Relaxed crystal structures

CaCu3O4 (Pm-3n), relaxed in HSE06:
{"group": "Pm-3n", "cell": {"a": 5.561}, "sites": [["Ca", "2a", 0, 0, 0], ["Cu", "6c", 0.25, 0, 0.5], ["O", "8e", 0.25, 0.25, 0.25]]}

Ca3Cu12MgO16 (Fm-3), relaxed in HSE06:
{"group": "Fm-3", "cell": {"a": 11.057}, "sites": [["Ca", "4a", 0, 0, 0], ["Ca", "8c", 0.25, 0.25, 0.25], ["Cu", "48h", 0, 0.1236, 0.2515], ["Mg", "4b", 0.5, 0.5, 0.5], ["O", "32f", 0.1259, 0.1259, 0.1259], ["O", "32f", 0.3791, 0.3791, 0.3791]]}

Ca3Cu12BeO16 (Fmm2), relaxed in HSE06:
{"group": "Fmm2", "cell": {"a": 10.986, "b": 11.032, "c": 11.169}, "sites": [["Be", "4a", 0, 0, 0.0867], ["Ca", "4a", 0, 0, 0.502], ["Ca", "8b", 0.25, 0.25, 0.2501], ["Cu", "8d", 0.1284, 0, 0.2574], ["Cu", "8d", 0.1238, 0, 0.7523], ["Cu", "16e", 0.2442, 0.1217, -0.0025], ["Cu", "8c", 0, 0.2489, 0.1205], ["Cu", "8c", 0, 0.2452, 0.8767], ["O", "16e", 0.1116, 0.1111, 0.119], ["O", "16e", 0.1275, 0.1269, 0.8702], ["O", "16e", 0.1258, 0.126, 0.376], ["O", "16e", 0.1287, 0.1271, 0.6235]]}

Ca3Cu12PdO16 (Fmm2), relaxed in HSE06:
{"group": "Fmm2", "cell": {"a": 11.145, "b": 11.149, "c": 11.208}, "sites": [["Pd", "4a", 0, 0, 0.0853], ["Ca", "4a", 0, 0, 0.5028], ["Ca", "8b", 0.25, 0.25, 0.2507], ["Cu", "8d", 0.1319, 0, 0.2623], ["Cu", "8d", 0.1228, 0, 0.7548], ["Cu", "16e", 0.2481, 0.1239, -0.0027], ["Cu", "8c", 0, 0.2562, 0.1238], ["Cu", "8c", 0, 0.2441, 0.8762], ["O", "16e", 0.1248, 0.1255, 0.1218], ["O", "16e", 0.1292, 0.1285, 0.871], ["O", "16e", 0.1247, 0.1264, 0.3777], ["O", "16e", 0.1264, 0.1242, 0.6248]]}

Ca3Cu12NiO16 (Fmm2), relaxed in HSE06:
{"group": "Fmm2", "cell": {"a": 11.065, "b": 11.095, "c": 11.176}, "sites": [["Ni", "4a", 0, 0, 0.0838], ["Ca", "4a", 0, 0, 0.5021], ["Ca", "8b", 0.25, 0.25, 0.2502], ["Cu", "8d", 0.1307, 0, 0.2591], ["Cu", "8d", 0.1234, 0, 0.7537], ["Cu", "16e", 0.2466, 0.1233, -0.0026], ["Cu", "8c", 0, 0.2525, 0.1219], ["Cu", "8c", 0, 0.2448, 0.8772], ["O", "16e", 0.1195, 0.119, 0.1212], ["O", "16e", 0.1282, 0.1276, 0.8709], ["O", "16e", 0.1249, 0.1261, 0.3764], ["O", "16e", 0.1272, 0.1256, 0.6243]]}

Ca3Cu12NiO16 (Fmm2), relaxed in r2SCAN:
{"group": "Fmm2", "cell": {"a": 10.99, "b": 11.065, "c": 11.188}, "sites": [["Ni", "4a", 0, 0, 0.0915], ["Ca", "4a", 0, 0, 0.5023], ["Ca", "8b", 0.25, 0.25, 0.2501], ["Cu", "8d", 0.1315, 0, 0.2616], ["Cu", "8d", 0.1238, 0, 0.7532], ["Cu", "16e", 0.2457, 0.123, -0.0026], ["Cu", "8c", 0, 0.2533, 0.1203], ["Cu", "8c", 0, 0.2442, 0.8784], ["O", "16e", 0.1185, 0.118, 0.12], ["O", "16e", 0.1273, 0.1268, 0.8705], ["O", "16e", 0.125, 0.1279, 0.3777], ["O", "16e", 0.1279, 0.1252, 0.6246]]}
